Relaxed point defects in TiNbC2 (I41/amd)

Each is one defect in a periodic cell, named by the atoms that it adds and removes. Nearby atoms may have rearranged, and its site needn't be the most stable one. Unless it was free, the lattice is the bulk crystal's, which may come from another functional.

One interstitial H atom (C8HNb4Ti4), relaxed in r2SCAN with the lattice free:
17
Lattice="2.1936 -2.1997 -4.4223 -2.2234 2.224 -4.4494 4.442 4.4486 0.0027" pbc="T T T"
C -0.002 0.042 -6.706
C 2.225 2.269 -6.647
H 5.095 1.702 -5.125
Nb 0.021 0.073 -4.46
Ti 2.221 2.239 -4.47
C 0.021 2.254 -4.489
C 4.406 2.299 -4.454
C 2.226 0.037 -4.407
Ti -2.12 2.288 -4.438
Nb -0.006 4.38 -4.447
C 2.235 4.482 -4.441
Ti 2.2 4.512 -2.363
C 2.242 2.257 -2.273
C 0.013 0.025 -2.209
Ti 2.244 0.025 -2.243
Nb 0.044 2.227 -2.224
Nb 4.438 2.279 -2.203
